Relaxed surfaces of Sc4SeS5 (C2/m)

Miller indices refer to the conventional cell with roughly a = 16.2 Å, b = 3.7 Å, c = 7.7 Å, beta = 105.2°. A slab's termination, or an adsorbate's site, needn't be the most stable one. Unless it was free, the lattice is the bulk crystal's, which may come from another functional.

A (001) slab (20 S, 16 Sc and 4 Se atoms), relaxed in r2SCAN:
40
Lattice="7.4641 0 0 1.866 8.0657 0 0 0 29.648" pbc="T T F"
S 7.466 1.011 7.632
S 1.896 3.968 8.694
S 5.573 3.983 8.685
Sc 1.663 1.552 9.187
Sc 5.805 1.569 9.177
S 3.774 7.213 10.111
S 7.417 7.231 10.096
Sc 7.464 4.73 10.203
Sc 3.736 4.684 10.261
Se 3.732 2.027 11.125
Se 7.464 2.066 11.185
Sc 1.868 7.416 11.957
Sc 5.595 7.421 11.996
S 1.847 4.922 12.09
S 5.62 4.905 12.1
Sc 1.901 2.512 13.13
Sc 5.562 2.512 13.131
S 1.846 0.082 13.515
S 5.617 0.079 13.512
S 3.729 3.066 14.83
S 7.467 3.058 14.818
S 1.886 6.042 16.133
S 5.579 6.045 16.136
Sc 1.831 3.612 16.517
Sc 5.634 3.612 16.517
S 5.576 1.219 17.548
S 1.885 1.203 17.558
Sc 3.73 6.774 17.691
Sc 7.467 6.769 17.652
Se 3.732 4.058 18.463
Se 7.464 4.097 18.522
Sc 3.732 1.394 19.445
Sc 7.46 1.44 19.387
S 1.824 6.977 19.537
S 5.646 6.959 19.552
Sc 2.069 4.572 20.461
Sc 5.391 4.555 20.471
S 5.623 2.142 20.963
S 1.836 2.156 20.954
S 3.73 5.113 22.016

A (001) slab (10 S, 8 Sc and 2 Se atoms), relaxed in r2SCAN with the first 7 atoms held:
20
Lattice="3.7321 0 0 1.866 8.0657 0 0 0 28.3645" pbc="T T F"
Sc 1.866 2.513 11.847
S 1.866 0.092 12.257
S 3.732 3.062 13.541
S 1.866 6.032 14.824
Sc 1.866 3.611 15.234
S 1.866 1.205 16.237
Sc 3.732 6.762 16.361
S 1.866 3.854 7.278
Sc 1.866 1.605 8.21
S 3.732 7.234 8.689
Sc 3.732 4.715 8.862
Se 3.732 2.077 9.931
S 1.866 4.937 10.654
Sc 1.866 7.443 10.753
Se 3.732 4.07 17.129
Sc 3.732 1.451 18.113
S 1.866 6.991 18.186
Sc 1.866 4.606 19.299
S 1.866 2.097 19.651
S 3.732 5.123 20.733

A (11-2) slab (20 S, 16 Sc and 4 Se atoms), relaxed in r2SCAN:
40
Lattice="8.2787 0 0 3.6713 10.0388 0 0 0 23.2862" pbc="T T F"
S 4.98 7.062 6.998
S 8.779 8.606 7.142
S 6.793 3.209 7.6
Se 0.036 0.047 7.66
Sc 9.203 2.659 7.748
S 1.851 4.986 7.735
Sc 2.728 7.424 7.708
Sc 5.735 0.91 7.769
S 3.245 1.457 7.75
Sc 6.316 8.903 7.847
Sc 6.497 3.558 10.14
S 5.883 0.946 10.228
Sc 10.02 5.137 10.159
Se 9.115 2.473 10.348
S 7.608 5.789 10.331
S 10.967 7.497 10.303
S 6.046 9.174 10.297
Sc 3.671 9.844 10.356
Sc 3.425 1.438 10.468
S 4.068 3.979 10.526
S 6.735 3.423 12.76
Sc 7.377 5.964 12.818
Se 9.966 4.929 12.939
Sc 10.803 7.597 12.93
S 3.194 1.613 12.955
S 8.428 8.267 12.989
S 11.785 9.943 12.983
Sc 9.061 2.265 13.127
Sc 4.305 3.844 13.146
S 4.92 6.455 13.059
Sc 8.158 8.538 15.439
Sc 9.878 4.743 15.538
S 7.558 5.944 15.536
Sc 5.067 6.491 15.517
S 8.951 2.416 15.551
Se 10.766 7.355 15.626
Sc 11.745 10.016 15.578
S 4.009 4.193 15.686
S 5.695 8.835 16.145
S 5.822 0.34 16.288

A (100) slab (10 S, 8 Sc and 2 Se atoms), relaxed in r2SCAN:
20
Lattice="3.7321 0 0 0 7.6513 0 0 0 28.2992" pbc="T T F"
S 1.866 1.664 7.709
Sc 0 3.405 7.725
S 1.866 5.108 7.743
Sc 1.866 1.301 10.156
S 0 7.207 10.243
Se 0 3.353 10.334
Sc 1.866 5.42 10.257
S 1.866 5.173 12.749
S 1.866 1.665 12.752
Sc 0 3.525 13.134
Sc 1.866 1.018 15.166
S 0 2.877 15.548
S 0 7.021 15.55
Se 1.866 1.19 17.965
Sc 0 6.775 18.043
Sc 0 3.241 18.144
S 1.866 4.988 18.057
Sc 1.866 1.138 20.575
S 0 2.879 20.59
S 0 7.087 20.556

A (201) slab (30 S, 24 Sc and 6 Se atoms), relaxed in r2SCAN:
60
Lattice="7.4641 0 0 1.866 12.5111 0 0 0 29.1616" pbc="T T F"
Se 7.447 0.413 7.545
S 3.776 9.517 8.291
S 7.42 9.513 8.296
S 1.865 6.092 9.067
S 5.599 6.114 9.071
Sc 1.7 1.437 9.156
Sc 5.757 1.431 9.189
Sc 1.866 10.756 9.412
S 3.729 2.962 9.645
Sc 5.6 10.556 9.679
Sc 3.707 7.641 9.871
Sc 7.489 7.637 9.88
S 7.466 3.05 9.982
S 3.788 12.13 10.578
S 7.414 12.115 10.601
Sc 1.904 4.487 10.897
Sc 5.562 4.508 10.876
S 1.869 8.899 11.249
S 5.595 8.796 11.336
Se 3.732 5.995 12.205
Se 7.465 5.989 12.197
S 1.881 3.057 13.086
S 5.582 3.073 13.076
Sc 1.857 7.597 13.47
Sc 5.607 7.528 13.583
S 1.87 12.139 13.918
S 5.594 12.188 13.858
Sc 7.473 4.338 14.449
Sc 3.724 4.331 14.477
S 3.733 8.988 14.581
S 7.463 8.998 14.581
Sc 1.857 1.137 14.712
Sc 5.607 1.144 14.685
S 1.862 5.847 15.244
S 5.603 5.798 15.304
Sc 5.589 10.458 15.579
Sc 1.875 10.389 15.691
S 3.748 2.402 16.086
S 7.449 2.418 16.076
Se 3.731 11.997 16.965
Se 7.465 11.991 16.956
S 5.601 9.19 17.826
S 1.863 9.087 17.913
Sc 3.768 0.967 18.286
Sc 7.426 0.988 18.265
S 3.783 5.871 18.561
S 7.408 5.856 18.584
S 1.864 2.425 19.18
Sc 3.707 10.349 19.282
Sc 7.489 10.345 19.291
S 5.601 2.513 19.517
Sc 5.597 7.43 19.483
Sc 1.866 7.23 19.75
Sc 3.573 4.044 19.972
Sc 7.63 4.038 20.006
S 1.867 11.894 20.095
S 5.597 11.872 20.091
S 3.776 8.473 20.866
S 7.42 8.469 20.87
Se 1.883 5.062 21.617

A (101) slab (40 S, 32 Sc and 8 Se atoms), relaxed in r2SCAN:
80
Lattice="7.4641 0 0 0 19.6118 0 0 0 27.0307" pbc="T T F"
S 5.569 5.449 7.459
S 1.894 5.464 7.474
S 0.04 9.005 7.521
S 3.695 8.984 7.544
Se 5.599 12.507 7.625
S 0.003 2.308 7.672
Sc 3.755 6.751 8.629
Sc 7.441 6.771 8.554
Sc 1.664 3.465 8.855
Sc 5.806 3.45 8.859
Sc 5.595 9.909 8.922
Sc 1.868 9.661 9.112
Sc 3.897 13.097 9.443
Sc 7.297 13.097 9.447
S 5.619 7.679 10.24
S 1.844 7.563 10.296
S 1.867 14.509 10.28
S 0.061 10.997 10.379
S 3.672 10.998 10.379
Se 3.732 4.612 10.487
Se 0.001 4.672 10.53
S 5.595 14.531 10.595
S 0.005 17.739 10.564
S 3.727 17.733 10.562
S 1.911 1.594 10.664
S 5.555 1.587 10.655
Sc 5.595 18.982 11.745
Sc 0.045 15.659 11.85
Sc 1.87 18.993 11.755
Sc 3.685 15.657 11.851
Sc 5.563 5.901 12.095
Sc 1.902 5.825 12.18
Sc 3.744 2.54 12.32
Sc 7.455 2.517 12.291
S 3.748 0.226 13.412
S 7.449 0.234 13.396
S 5.619 3.779 13.427
S 1.848 3.724 13.476
S 0.001 6.99 13.512
S 3.733 7.003 13.519
Se 1.865 16.811 13.522
Se 5.597 16.793 13.508
S 1.887 10.213 13.604
S 5.58 10.269 13.555
S 0.016 13.767 13.619
S 3.717 13.759 13.635
Sc 0.011 11.453 14.711
Sc 3.723 11.475 14.74
Sc 1.831 8.091 14.936
Sc 5.634 8.168 14.85
Sc 3.777 17.945 15.181
Sc 7.417 17.948 15.18
Sc 1.863 14.622 15.286
Sc 5.602 14.612 15.276
S 1.823 12.406 16.376
S 5.643 12.399 16.367
S 1.863 19.073 16.436
Se 3.733 9.321 16.501
Se 0 9.38 16.544
S 3.737 15.866 16.467
S 7.459 15.871 16.469
S 3.793 2.996 16.652
S 7.404 2.995 16.651
S 5.576 6.43 16.734
S 1.887 6.314 16.791
S 5.599 19.095 16.751
Sc 0.165 0.895 17.588
Sc 3.565 0.895 17.584
Sc 5.6 4.332 17.919
Sc 1.863 4.084 18.109
Sc 2.074 10.542 18.171
Sc 5.396 10.527 18.176
Sc 0.023 7.241 18.402
Sc 3.709 7.222 18.477
Se 1.867 1.486 19.406
S 3.735 11.684 19.358
S 3.772 4.988 19.509
S 7.427 5.008 19.487
S 1.837 8.543 19.572
S 5.626 8.529 19.556

A (201) slab (45 S, 36 Sc and 9 Se atoms), relaxed in r2SCAN with the first 33 atoms held:
90
Lattice="11.1962 0 0 1.866 12.5111 0 0 0 29.1616" pbc="T T F"
Se 3.732 5.995 12.204
Se 7.464 5.995 12.204
Se 11.196 5.995 12.204
S 1.866 3.087 13.1
S 5.598 3.087 13.1
S 9.33 3.087 13.1
Sc 1.866 7.551 13.536
Sc 5.598 7.551 13.536
Sc 9.33 7.551 13.536
S 1.866 12.149 13.867
S 5.598 12.149 13.867
S 9.33 12.149 13.867
Sc 3.732 4.342 14.482
Sc 7.464 4.342 14.482
Sc 11.196 4.342 14.482
S 3.732 8.993 14.581
S 7.464 8.993 14.581
S 11.196 8.993 14.581
Sc 1.866 1.133 14.679
Sc 5.598 1.133 14.679
Sc 9.33 1.133 14.679
S 1.866 5.837 15.294
S 5.598 5.837 15.294
S 9.33 5.837 15.294
Sc 1.866 10.435 15.625
Sc 5.598 10.435 15.625
Sc 9.33 10.435 15.625
S 3.732 2.388 16.062
S 7.464 2.388 16.062
S 11.196 2.388 16.062
Se 3.732 11.991 16.958
Se 7.464 11.991 16.958
Se 11.196 11.991 16.958
Se 3.868 0.336 7.551
Se 11.056 0.335 7.553
S 3.73 9.55 8.323
S 7.52 9.559 8.361
S 11.145 9.559 8.362
Sc 1.865 1.322 8.906
S 1.886 6.183 9.082
S 5.58 6.177 9.083
S 9.329 6.189 9.085
Sc 5.403 1.43 9.227
Sc 9.525 1.431 9.233
Sc 1.866 10.817 9.486
Sc 5.598 10.815 9.486
S 7.463 2.988 9.671
Sc 9.332 10.613 9.736
S 3.693 3.077 9.897
S 11.235 3.083 9.893
Sc 3.729 7.749 9.942
Sc 7.423 7.695 9.915
Sc 11.241 7.69 9.912
S 3.732 12.204 10.622
S 7.527 12.148 10.693
S 11.137 12.147 10.698
Sc 1.869 4.518 10.836
Sc 5.602 4.497 10.799
Sc 9.32 4.508 10.783
S 5.605 8.917 11.345
S 9.332 8.835 11.393
S 1.858 8.915 11.357
S 1.844 9.176 17.937
S 9.34 9.174 17.936
S 5.607 9.131 17.951
Sc 11.199 4.058 18.068
Sc 3.71 1.019 18.202
Sc 7.484 1.021 18.202
Sc 11.204 0.867 18.425
S 3.584 5.969 18.618
S 7.605 5.967 18.617
S 5.594 2.53 19.118
S 1.823 2.599 19.148
S 9.378 2.599 19.146
Sc 3.793 10.367 19.31
Sc 7.43 10.423 19.316
Sc 11.164 10.457 19.318
S 11.19 5.717 19.734
Sc 1.855 7.528 19.739
Sc 9.323 7.528 19.742
Sc 5.602 7.274 19.754
Sc 3.834 4.092 19.966
Sc 7.361 4.087 19.965
S 5.584 11.976 20.102
S 9.309 11.996 20.096
S 1.896 11.878 20.225
S 3.743 8.539 20.969
S 7.448 8.563 20.963
S 11.184 8.704 20.988
Se 5.6 5.081 21.561
